Relaxed structures from a DFT study of the reaction AsH2C(CH3)3(g) → AsHC(CH3)3* + H* (dissociative adsorption) at two neighbouring atoms of a step's edge (bare Si and bare Si) on otherwise H-covered Si(001)-2×1 with unrebonded SB steps

They can include metastable forms and reference structures, such as a clean host or a free molecule. Learned potentials proposed many of the starting structures, and made any amorphous part.

A slab (AsC4H109Si204), relaxed in r2SCAN+rVV10 with the first 128 atoms held:
318
Lattice="15.3748 0 0 0 30.7495 0 0 0 27.5" pbc="T T F"
H 1.922 0.789 6
H 5.766 0.789 6
H 9.609 0.789 6
H 13.453 0.789 6
H 1.922 3.055 6
H 5.766 3.055 6
H 9.609 3.055 6
H 13.453 3.055 6
H 1.922 4.633 6
H 5.766 4.633 6
H 9.609 4.633 6
H 13.453 4.633 6
H 1.922 6.899 6
H 5.766 6.899 6
H 9.609 6.899 6
H 13.453 6.899 6
H 1.922 8.476 6
H 5.766 8.476 6
H 9.609 8.476 6
H 13.453 8.476 6
H 1.922 10.742 6
H 5.766 10.742 6
H 9.609 10.742 6
H 13.453 10.742 6
H 1.922 12.32 6
H 5.766 12.32 6
H 9.609 12.32 6
H 13.453 12.32 6
H 1.922 14.586 6
H 5.766 14.586 6
H 9.609 14.586 6
H 13.453 14.586 6
H 1.922 16.164 6
H 5.766 16.164 6
H 9.609 16.164 6
H 13.453 16.164 6
H 1.922 18.43 6
H 5.766 18.43 6
H 9.609 18.43 6
H 13.453 18.43 6
H 1.922 20.007 6
H 5.766 20.007 6
H 9.609 20.007 6
H 13.453 20.007 6
H 1.922 22.273 6
H 5.766 22.273 6
H 9.609 22.273 6
H 13.453 22.273 6
H 1.922 23.851 6
H 5.766 23.851 6
H 9.609 23.851 6
H 13.453 23.851 6
H 1.922 26.117 6
H 5.766 26.117 6
H 9.609 26.117 6
H 13.453 26.117 6
H 1.922 27.695 6
H 5.766 27.695 6
H 9.609 27.695 6
H 13.453 27.695 6
H 1.922 29.961 6
H 5.766 29.961 6
H 9.609 29.961 6
H 13.453 29.961 6
Si 1.922 1.922 6.968
Si 5.766 1.922 6.968
Si 9.609 1.922 6.968
Si 13.453 1.922 6.968
Si 1.922 5.766 6.968
Si 5.766 5.766 6.968
Si 9.609 5.766 6.968
Si 13.453 5.766 6.968
Si 1.922 9.609 6.968
Si 5.766 9.609 6.968
Si 9.609 9.609 6.968
Si 13.453 9.609 6.968
Si 1.922 13.453 6.968
Si 5.766 13.453 6.968
Si 9.609 13.453 6.968
Si 13.453 13.453 6.968
Si 1.922 17.297 6.968
Si 5.766 17.297 6.968
Si 9.609 17.297 6.968
Si 13.453 17.297 6.968
Si 1.922 21.14 6.968
Si 5.766 21.14 6.968
Si 9.609 21.14 6.968
Si 13.453 21.14 6.968
Si 1.922 24.984 6.968
Si 5.766 24.984 6.968
Si 9.609 24.984 6.968
Si 13.453 24.984 6.968
Si 1.922 28.828 6.968
Si 5.766 28.828 6.968
Si 9.609 28.828 6.968
Si 13.453 28.828 6.968
Si 0 1.922 8.327
Si 3.844 1.922 8.327
Si 7.687 1.922 8.327
Si 11.531 1.922 8.327
Si 0 5.766 8.327
Si 3.844 5.766 8.327
Si 7.687 5.766 8.327
Si 11.531 5.766 8.327
Si 0 9.609 8.327
Si 3.844 9.609 8.327
Si 7.687 9.609 8.327
Si 11.531 9.609 8.327
Si 0 13.453 8.327
Si 3.844 13.453 8.327
Si 7.687 13.453 8.327
Si 11.531 13.453 8.327
Si 0 17.297 8.327
Si 3.844 17.297 8.327
Si 7.687 17.297 8.327
Si 11.531 17.297 8.327
Si 0 21.14 8.327
Si 3.844 21.14 8.327
Si 7.687 21.14 8.327
Si 11.531 21.14 8.327
Si 0 24.984 8.327
Si 3.844 24.984 8.327
Si 7.687 24.984 8.327
Si 11.531 24.984 8.327
Si 0 28.828 8.327
Si 3.844 28.828 8.327
Si 7.687 28.828 8.327
Si 11.531 28.828 8.327
Si 0 0.002 9.624
Si 3.843 0.001 9.624
Si 7.688 0.001 9.624
Si 11.531 0.001 9.624
Si 3.837 7.685 9.622
Si 7.688 7.686 9.624
Si 11.535 7.685 9.621
Si 15.367 7.686 9.623
Si -0.001 3.842 9.743
Si 3.837 3.841 9.74
Si 7.688 3.841 9.741
Si 11.535 3.841 9.74
Si 3.857 11.514 9.719
Si 7.681 11.517 9.721
Si 11.547 11.513 9.723
Si 15.342 11.515 9.72
Si 3.867 15.367 9.695
Si 7.677 15.367 9.693
Si 11.554 15.372 9.691
Si 15.34 15.372 9.687
Si 3.876 19.22 9.68
Si 7.656 19.219 9.68
Si 11.573 19.222 9.675
Si 15.342 19.22 9.679
Si 3.865 23.066 9.686
Si 7.669 23.066 9.686
Si 11.554 23.066 9.685
Si 15.356 23.066 9.685
Si 3.861 26.924 9.714
Si 7.671 26.924 9.714
Si 11.549 26.924 9.713
Si 15.358 26.924 9.713
Si 1.921 0.019 10.932
Si 5.765 0.001 10.932
Si 9.61 0.017 10.932
Si 13.453 0.006 10.932
Si 1.914 7.663 10.928
Si 5.76 7.668 10.928
Si 9.614 7.661 10.926
Si 13.45 7.688 10.94
Si 9.618 19.23 10.94
Si 1.913 15.334 10.984
Si 9.613 15.313 11.008
Si 1.922 19.22 10.952
Si 1.923 23.11 10.994
Si 9.612 23.114 10.992
Si 9.611 26.995 11.05
Si 1.918 3.838 11.15
Si 5.76 3.826 11.137
Si 9.615 3.83 11.141
Si 1.913 11.448 11.05
Si 5.771 11.498 11.143
Si 9.609 11.47 11.077
Si 5.778 15.374 11.116
Si 13.448 15.362 11.117
Si 5.764 19.221 11.119
Si 13.457 19.221 11.12
Si 5.767 23.051 11.099
Si 13.455 23.054 11.098
Si 5.766 26.917 11.139
Si 13.454 26.92 11.139
Si 1.922 26.993 11.052
Si 13.453 3.842 11.15
Si 13.444 11.547 11.162
Si 9.633 17.3 12.245
Si 1.886 13.394 12.323
Si 1.918 17.288 12.266
Si 1.924 21.151 12.267
Si 9.616 21.157 12.264
Si 1.924 25.054 12.334
Si 9.612 25.058 12.331
Si 1.921 1.829 12.416
Si 5.764 1.819 12.409
Si 9.61 1.827 12.414
Si 13.453 1.825 12.411
Si 5.751 5.837 12.392
Si 9.625 5.837 12.395
Si 1.911 5.85 12.41
Si 13.45 5.86 12.409
Si 1.909 9.486 12.391
Si 5.755 9.483 12.415
Si 9.623 9.486 12.39
Si 13.444 9.516 12.411
Si 9.758 13.391 12.399
Si 1.921 28.948 12.399
Si 5.765 28.931 12.408
Si 9.61 28.947 12.399
Si 13.453 28.934 12.407
Si 5.745 13.445 12.526
Si 5.762 17.3 12.519
Si 13.45 17.296 12.505
Si 5.768 21.143 12.522
Si 13.455 21.145 12.517
Si 5.767 24.956 12.495
Si 13.456 24.958 12.494
Si 13.346 13.485 12.559
Si -0.002 1.209 13.629
Si 3.843 1.208 13.628
Si 7.687 1.209 13.626
Si 11.533 1.209 13.628
Si 7.687 6.412 13.588
Si 3.837 6.456 13.619
Si 11.53 6.47 13.628
Si 15.369 6.477 13.628
Si 7.697 8.805 13.567
Si 3.822 8.864 13.614
Si 11.529 8.884 13.632
Si 15.366 8.889 13.623
Si 0 29.547 13.624
Si 3.843 29.546 13.624
Si 7.688 29.547 13.623
Si 11.531 29.547 13.623
Si 7.812 13.635 13.695
Si 7.811 17.379 13.718
Si 0.024 13.48 13.75
Si 3.727 13.489 13.769
Si 0.102 17.302 13.752
Si 3.73 17.302 13.76
Si 11.431 17.289 13.754
Si 0.111 21.141 13.759
Si 3.735 21.141 13.761
Si 11.426 21.145 13.759
Si 7.805 21.167 13.757
Si 0.073 24.959 13.768
Si 3.775 24.958 13.768
Si 7.761 24.974 13.766
Si 11.464 24.964 13.766
Si 11.468 13.197 14.001
H 0.09 12.273 14.635
H 3.662 12.27 14.636
H 0.09 26.177 14.639
H 3.758 26.175 14.64
H 7.776 26.201 14.624
H 11.447 26.184 14.634
Si 10.89 15.319 14.919
Si 8.485 15.517 14.94
H 3.848 1.738 15.024
H 7.683 1.739 15.022
H 11.533 1.738 15.024
H 15.372 1.738 15.025
H 3.846 5.933 15.018
H 7.683 5.919 14.999
H 11.525 5.927 15.02
H 15.371 5.946 15.024
H 7.728 9.228 14.997
H 0.015 9.414 15.02
H 3.792 9.376 15.015
H 11.503 9.403 15.032
Si 0.689 15.383 14.981
Si 3.1 15.4 14.996
Si 0.715 19.218 14.974
Si 3.122 19.222 14.978
Si 10.831 19.216 14.969
Si 8.425 19.26 14.975
Si 0.717 23.051 14.994
Si 3.129 23.051 14.995
Si 8.41 23.072 14.994
Si 10.82 23.057 14.992
H 0.008 29.018 15.019
H 3.835 29.018 15.02
H 7.696 29.021 15.02
H 11.524 29.019 15.019
H 8.919 10.892 15.398
H 5.393 11.199 15.446
As 8.213 12.199 15.608
H 6.206 9.882 16.3
H 7.912 15.47 16.32
C 5.786 10.881 16.413
H 9.247 12.937 16.405
H 5.672 13.64 16.371
H 0.166 15.412 16.38
H 3.642 15.405 16.389
H 11.31 15.47 16.35
H 0.18 19.22 16.369
H 3.66 19.218 16.371
H 7.872 19.229 16.362
H 11.36 19.228 16.366
H 0.182 23.033 16.388
H 3.664 23.033 16.389
H 7.872 23.044 16.387
H 11.355 23.041 16.386
C 6.795 11.869 16.975
H 4.938 10.815 17.101
C 6.133 13.211 17.265
H 6.835 13.939 17.673
H 8 10.368 17.998
H 5.339 13.054 18.001
C 7.49 11.309 18.21
H 8.211 12.012 18.631
H 6.732 11.11 18.975

A slab (AsC4H109Si204, net moment 2 μB), relaxed in r2SCAN+rVV10 with the first 128 atoms held:
318
Lattice="15.3748 0 0 0 30.7495 0 0 0 27.5" pbc="T T F"
H 1.922 0.789 6
H 5.766 0.789 6
H 9.609 0.789 6
H 13.453 0.789 6
H 1.922 3.055 6
H 5.766 3.055 6
H 9.609 3.055 6
H 13.453 3.055 6
H 1.922 4.633 6
H 5.766 4.633 6
H 9.609 4.633 6
H 13.453 4.633 6
H 1.922 6.899 6
H 5.766 6.899 6
H 9.609 6.899 6
H 13.453 6.899 6
H 1.922 8.476 6
H 5.766 8.476 6
H 9.609 8.476 6
H 13.453 8.476 6
H 1.922 10.742 6
H 5.766 10.742 6
H 9.609 10.742 6
H 13.453 10.742 6
H 1.922 12.32 6
H 5.766 12.32 6
H 9.609 12.32 6
H 13.453 12.32 6
H 1.922 14.586 6
H 5.766 14.586 6
H 9.609 14.586 6
H 13.453 14.586 6
H 1.922 16.164 6
H 5.766 16.164 6
H 9.609 16.164 6
H 13.453 16.164 6
H 1.922 18.43 6
H 5.766 18.43 6
H 9.609 18.43 6
H 13.453 18.43 6
H 1.922 20.007 6
H 5.766 20.007 6
H 9.609 20.007 6
H 13.453 20.007 6
H 1.922 22.273 6
H 5.766 22.273 6
H 9.609 22.273 6
H 13.453 22.273 6
H 1.922 23.851 6
H 5.766 23.851 6
H 9.609 23.851 6
H 13.453 23.851 6
H 1.922 26.117 6
H 5.766 26.117 6
H 9.609 26.117 6
H 13.453 26.117 6
H 1.922 27.695 6
H 5.766 27.695 6
H 9.609 27.695 6
H 13.453 27.695 6
H 1.922 29.961 6
H 5.766 29.961 6
H 9.609 29.961 6
H 13.453 29.961 6
Si 1.922 1.922 6.968
Si 5.766 1.922 6.968
Si 9.609 1.922 6.968
Si 13.453 1.922 6.968
Si 1.922 5.766 6.968
Si 5.766 5.766 6.968
Si 9.609 5.766 6.968
Si 13.453 5.766 6.968
Si 1.922 9.609 6.968
Si 5.766 9.609 6.968
Si 9.609 9.609 6.968
Si 13.453 9.609 6.968
Si 1.922 13.453 6.968
Si 5.766 13.453 6.968
Si 9.609 13.453 6.968
Si 13.453 13.453 6.968
Si 1.922 17.297 6.968
Si 5.766 17.297 6.968
Si 9.609 17.297 6.968
Si 13.453 17.297 6.968
Si 1.922 21.14 6.968
Si 5.766 21.14 6.968
Si 9.609 21.14 6.968
Si 13.453 21.14 6.968
Si 1.922 24.984 6.968
Si 5.766 24.984 6.968
Si 9.609 24.984 6.968
Si 13.453 24.984 6.968
Si 1.922 28.828 6.968
Si 5.766 28.828 6.968
Si 9.609 28.828 6.968
Si 13.453 28.828 6.968
Si 0 1.922 8.327
Si 3.844 1.922 8.327
Si 7.687 1.922 8.327
Si 11.531 1.922 8.327
Si 0 5.766 8.327
Si 3.844 5.766 8.327
Si 7.687 5.766 8.327
Si 11.531 5.766 8.327
Si 0 9.609 8.327
Si 3.844 9.609 8.327
Si 7.687 9.609 8.327
Si 11.531 9.609 8.327
Si 0 13.453 8.327
Si 3.844 13.453 8.327
Si 7.687 13.453 8.327
Si 11.531 13.453 8.327
Si 0 17.297 8.327
Si 3.844 17.297 8.327
Si 7.687 17.297 8.327
Si 11.531 17.297 8.327
Si 0 21.14 8.327
Si 3.844 21.14 8.327
Si 7.687 21.14 8.327
Si 11.531 21.14 8.327
Si 0 24.984 8.327
Si 3.844 24.984 8.327
Si 7.687 24.984 8.327
Si 11.531 24.984 8.327
Si 0 28.828 8.327
Si 3.844 28.828 8.327
Si 7.687 28.828 8.327
Si 11.531 28.828 8.327
Si 0 0.002 9.624
Si 3.844 0.002 9.624
Si 7.687 0.002 9.624
Si 11.531 0.002 9.624
Si 0 7.685 9.624
Si 3.842 7.685 9.623
Si 7.688 7.686 9.625
Si 11.529 7.686 9.625
Si 0 3.844 9.746
Si 3.843 3.844 9.745
Si 7.688 3.844 9.746
Si 11.53 3.844 9.746
Si 3.861 11.514 9.714
Si 7.672 11.514 9.715
Si 11.547 11.514 9.715
Si 15.359 11.514 9.714
Si 3.862 15.372 9.685
Si 7.665 15.37 9.687
Si 11.554 15.37 9.687
Si 15.358 15.372 9.684
Si 3.879 19.218 9.683
Si 7.653 19.217 9.683
Si 11.565 19.217 9.683
Si 15.341 19.218 9.682
Si 3.864 23.065 9.686
Si 7.667 23.065 9.686
Si 11.551 23.065 9.686
Si 15.355 23.065 9.686
Si 3.861 26.923 9.714
Si 7.67 26.923 9.714
Si 11.548 26.923 9.714
Si 15.358 26.923 9.714
Si 1.922 0.021 10.932
Si 5.766 0.006 10.932
Si 9.609 0.021 10.932
Si 13.453 0.006 10.932
Si 1.921 7.667 10.932
Si 5.764 7.679 10.93
Si 9.609 7.669 10.937
Si 13.453 7.68 10.931
Si 1.923 15.328 10.995
Si 9.61 15.324 10.991
Si 1.923 19.218 10.954
Si 9.609 19.214 10.956
Si 1.922 23.109 10.995
Si 9.609 23.108 10.994
Si 1.922 11.444 11.053
Si 9.609 11.44 11.055
Si 5.766 11.516 11.139
Si 13.453 11.515 11.137
Si 5.764 15.385 11.1
Si 13.457 15.386 11.098
Si 5.767 19.215 11.127
Si 13.454 19.217 11.125
Si 5.766 23.05 11.1
Si 13.453 23.051 11.1
Si 5.765 26.919 11.14
Si 13.453 26.919 11.14
Si 1.922 26.994 11.052
Si 9.609 26.994 11.052
Si 1.922 3.844 11.153
Si 5.765 3.843 11.151
Si 9.609 3.845 11.155
Si 13.452 3.844 11.152
Si 1.924 13.383 12.335
Si 9.608 13.371 12.346
Si 1.923 17.286 12.269
Si 9.608 17.279 12.27
Si 1.922 21.15 12.268
Si 9.609 21.149 12.267
Si 1.922 25.054 12.334
Si 9.609 25.054 12.333
Si 1.922 1.831 12.416
Si 5.766 1.825 12.411
Si 9.609 1.831 12.416
Si 13.453 1.825 12.411
Si 1.922 5.856 12.416
Si 5.764 5.861 12.41
Si 9.609 5.858 12.419
Si 13.452 5.863 12.412
Si 1.922 9.488 12.4
Si 5.762 9.5 12.402
Si 9.608 9.49 12.407
Si 13.454 9.501 12.404
Si 1.922 28.949 12.399
Si 5.766 28.934 12.408
Si 9.609 28.949 12.399
Si 13.453 28.935 12.407
Si 5.763 13.474 12.5
Si 13.461 13.474 12.495
Si 5.768 17.29 12.527
Si 13.455 17.292 12.522
Si 5.766 21.141 12.522
Si 13.454 21.142 12.521
Si 5.766 24.955 12.496
Si 13.453 24.956 12.496
Si -0.001 1.21 13.628
Si 3.844 1.21 13.628
Si 7.687 1.21 13.628
Si 11.532 1.21 13.628
Si -0.001 6.478 13.629
Si 3.844 6.477 13.628
Si 7.685 6.478 13.628
Si 11.532 6.481 13.631
Si 0 8.889 13.623
Si 3.843 8.889 13.623
Si 7.68 8.89 13.622
Si 11.534 8.895 13.625
Si 0 29.548 13.624
Si 3.843 29.548 13.624
Si 7.688 29.548 13.624
Si 11.531 29.548 13.624
Si 7.755 13.519 13.745
Si 11.467 13.527 13.735
Si 0.075 13.478 13.772
Si 3.772 13.477 13.773
Si 0.112 17.297 13.762
Si 3.733 17.296 13.763
Si 7.801 17.295 13.768
Si 11.422 17.305 13.758
Si 0.111 21.139 13.761
Si 3.733 21.139 13.762
Si 7.799 21.141 13.761
Si 11.421 21.144 13.76
Si 0.071 24.957 13.768
Si 3.773 24.957 13.768
Si 7.758 24.958 13.768
Si 11.46 24.96 13.768
H 0.093 12.261 14.643
H 3.751 12.26 14.644
H 0.088 26.174 14.64
H 3.757 26.174 14.64
H 7.775 26.176 14.638
H 11.443 26.178 14.637
H 3.847 1.738 15.025
H 7.684 1.738 15.025
H 11.534 1.738 15.025
H 15.371 1.738 15.025
H 3.847 5.949 15.025
H 15.371 5.95 15.026
H 7.68 5.951 15.025
H 11.536 5.954 15.028
H 0.005 9.419 15.019
H 3.839 9.419 15.018
H 7.664 9.418 15.016
H 11.542 9.428 15.019
Si 0.717 15.387 14.998
Si 3.129 15.386 14.999
Si 8.41 15.382 15.008
Si 10.818 15.392 14.995
Si 0.719 19.218 14.98
Si 3.126 19.218 14.98
Si 8.408 19.222 14.981
Si 10.814 19.224 14.979
Si 0.717 23.049 14.996
Si 3.128 23.049 14.996
Si 8.404 23.051 14.996
Si 10.815 23.053 14.996
H 0.008 29.018 15.019
H 3.836 29.018 15.019
H 7.695 29.018 15.019
H 11.523 29.018 15.019
H 10.025 12.461 15.778
H 9.635 10.419 16.416
H 0.181 15.408 16.39
H 3.664 15.406 16.392
H 7.878 15.399 16.403
H 11.375 15.416 16.38
H 0.182 19.219 16.373
H 3.662 19.219 16.373
H 7.871 19.223 16.374
H 11.353 19.221 16.372
H 0.181 23.031 16.389
H 3.664 23.031 16.389
H 7.868 23.032 16.389
H 11.352 23.032 16.388
As 9.056 11.785 16.75
H 12.01 12.652 17.297
H 11.903 10.923 17.646
C 11.686 11.918 18.038
H 10.19 14.244 18.127
C 10.209 12.079 18.374
H 12.29 12.063 18.942
C 9.921 13.492 18.872
H 9.985 10.031 19.083
H 8.867 13.624 19.124
C 9.78 11.051 19.416
H 8.715 11.128 19.648
H 10.51 13.694 19.773
H 10.335 11.216 20.346
